Relaxed structures: In0.1875Al0.1875Ga0.625N/In0.3125Ga0.6875N on ZnO(0001)

Each layer is strained to the substrate's lattice, and an alloy is one quasirandom cell.

A superlattice of the two layers (Al5Ga29In14N48), relaxed in r2SCAN:
96
Lattice="6.456 0 0 -3.228 5.5911 0 0 0 32.0183" pbc="T T T"
N -0.141 3.696 0.639
N 3.371 3.683 0.608
N 1.621 0.895 0.655
N 4.838 1.052 0.805
Ga 0.029 1.89 1.329
Ga 3.197 1.889 1.336
In 1.621 4.614 1.318
Al -1.616 4.655 1.296
N -1.618 4.71 3.237
N 0.139 1.919 3.27
N 3.08 1.921 3.263
N 1.611 4.559 3.414
Al 1.614 0.946 3.905
In 4.834 0.98 3.952
Ga -0.014 3.731 3.97
Ga 3.238 3.728 3.958
N 1.625 0.934 5.811
N -0.006 3.727 5.937
N 3.241 3.717 5.9
N 4.832 0.941 6.064
Ga 0.03 1.846 6.542
Ga -1.63 4.684 6.516
Ga 3.203 1.87 6.579
Ga 1.638 4.653 6.562
N -1.739 4.711 8.441
N 0.035 1.758 8.459
N 3.215 1.911 8.534
N 1.751 4.684 8.512
Ga 4.861 0.95 9.104
Al 3.26 3.74 9.123
Ga 1.616 0.919 9.162
In -0.019 3.732 9.151
N 3.392 3.711 11.008
N 1.628 0.882 11.123
N 4.863 1.057 11.053
N -0.117 3.706 11.259
Ga 3.24 1.889 11.704
Ga 0.024 1.86 11.777
Al -1.62 4.661 11.787
In 1.67 4.669 11.774
N 0.126 1.876 13.717
N 3.11 1.904 13.65
N -1.632 4.711 13.703
N 1.634 4.575 13.872
Al 1.635 0.946 14.339
Ga -0.015 3.718 14.339
Ga 3.25 3.701 14.392
In 4.825 0.985 14.481
N 1.728 0.97 16.238
N -0.03 3.7 16.249
N 3.267 3.594 16.324
N 4.761 0.978 16.594
Ga 3.19 1.868 17.12
In 1.62 4.577 17.143
In 0.076 1.866 17.198
In -1.607 4.666 17.163
N 3.088 1.929 19.1
N 0.091 1.918 19.334
N 1.603 4.526 19.274
N -1.631 4.648 19.324
Ga 1.633 0.93 19.92
In 4.778 0.934 19.884
Ga 3.202 3.699 19.927
Ga -0.004 3.738 19.961
N 1.721 0.873 21.856
N 3.221 3.709 21.91
N -0.004 3.831 21.894
N 4.737 0.871 21.997
Ga -1.618 4.658 22.549
In 0.015 1.854 22.603
Ga 3.215 1.854 22.596
Ga 1.606 4.646 22.591
N 3.212 1.861 24.54
N -1.633 4.659 24.521
N 1.611 4.652 24.554
N -0.01 1.847 24.722
Ga 1.632 0.919 25.214
Ga 4.801 0.922 25.224
Ga -0.014 3.743 25.184
Ga 3.22 3.712 25.18
N 1.712 0.97 27.132
N 3.224 3.626 27.115
N -0.014 3.757 27.076
N 4.725 0.975 27.17
In 0.005 1.872 27.903
Ga 3.202 1.876 27.87
In 1.612 4.641 27.973
In -1.63 4.661 27.968
N 3.114 1.932 29.865
N 0.094 1.928 30.04
N 1.605 4.559 30.115
N -1.619 4.676 30.105
Ga 1.622 0.959 30.692
In 4.805 0.985 30.709
Ga -0.024 3.72 30.724
Ga 3.239 3.705 30.681

A superlattice of the two layers (Al4Ga33In11N48), relaxed in r2SCAN:
96
Lattice="6.456 0 0 -3.228 5.5911 0 0 0 32.0183" pbc="T T T"
N 3.071 1.902 0.628
N 1.601 4.534 0.602
N -1.62 4.71 0.662
N 0.119 1.902 0.814
Al 1.618 0.94 1.342
In 4.799 0.918 1.338
Ga 3.213 3.723 1.296
Ga -0.001 3.743 1.358
N 1.641 0.934 3.243
N 0.009 3.748 3.338
N 3.226 3.726 3.269
N 4.83 0.936 3.46
Ga 0.031 1.853 3.933
Ga -1.633 4.681 3.92
Ga 3.209 1.88 3.988
Ga 1.643 4.659 3.994
N 0.03 1.76 5.869
N -1.745 4.707 5.859
N 1.752 4.687 5.948
N 3.216 1.916 5.957
Ga 4.859 0.956 6.54
Ga 1.612 0.921 6.585
In -0.023 3.732 6.578
Al 3.259 3.74 6.563
N 4.857 1.059 8.505
N 3.385 3.711 8.46
N 1.622 0.885 8.566
N -0.125 3.707 8.691
Ga 0.02 1.868 9.229
Ga 3.231 1.891 9.169
Al -1.622 4.661 9.24
In 1.658 4.666 9.225
N 3.102 1.905 11.14
N 0.126 1.888 11.181
N -1.627 4.707 11.17
N 1.62 4.562 11.329
Al 1.618 0.938 11.821
In 4.834 0.972 11.929
Ga -0.017 3.718 11.855
Ga 3.245 3.717 11.871
N 1.623 0.919 13.751
N -0.014 3.715 13.827
N 3.253 3.713 13.828
N 4.848 0.928 14.054
Ga 0.049 1.87 14.509
Ga 3.192 1.873 14.504
Ga 1.621 4.605 14.486
Ga -1.61 4.659 14.482
N 3.122 1.921 16.432
N 1.625 4.52 16.423
N 0.117 1.914 16.456
N -1.617 4.65 16.461
Ga 1.634 0.919 17.125
In 4.837 0.913 17.1
Ga 0.011 3.732 17.117
Ga 3.224 3.714 17.14
N 1.711 0.866 19.072
N 3.228 3.717 19.132
N 0.002 3.828 19.075
N 4.752 0.868 19.221
Ga 3.218 1.849 19.805
In 0.023 1.862 19.844
Ga 1.608 4.643 19.815
Ga -1.607 4.656 19.777
N 3.211 1.854 21.77
N 1.61 4.646 21.793
N -1.624 4.656 21.763
N -0.005 1.844 21.967
Ga -0.013 3.737 22.444
Ga 3.225 3.706 22.421
Ga 1.634 0.915 22.474
Ga 4.803 0.921 22.468
N -0.019 3.747 24.346
N 1.705 0.966 24.411
N 4.73 0.98 24.426
N 3.229 3.62 24.366
Ga 3.206 1.876 25.141
In 0 1.871 25.207
In 1.618 4.641 25.219
In -1.634 4.65 25.254
N 3.123 1.936 27.154
N 0.079 1.926 27.372
N 1.611 4.555 27.358
N -1.631 4.656 27.408
Ga 1.635 0.949 27.966
In 4.787 0.952 28.027
Ga -0.004 3.746 28.023
Ga 3.212 3.707 28.005
N 1.724 0.884 29.92
N 3.233 3.722 30
N -0.009 3.844 29.964
N 4.747 0.89 30.156
In 0.049 1.884 30.713
Ga 3.194 1.876 30.702
Ga 1.607 4.631 30.676
Ga -1.607 4.677 30.662
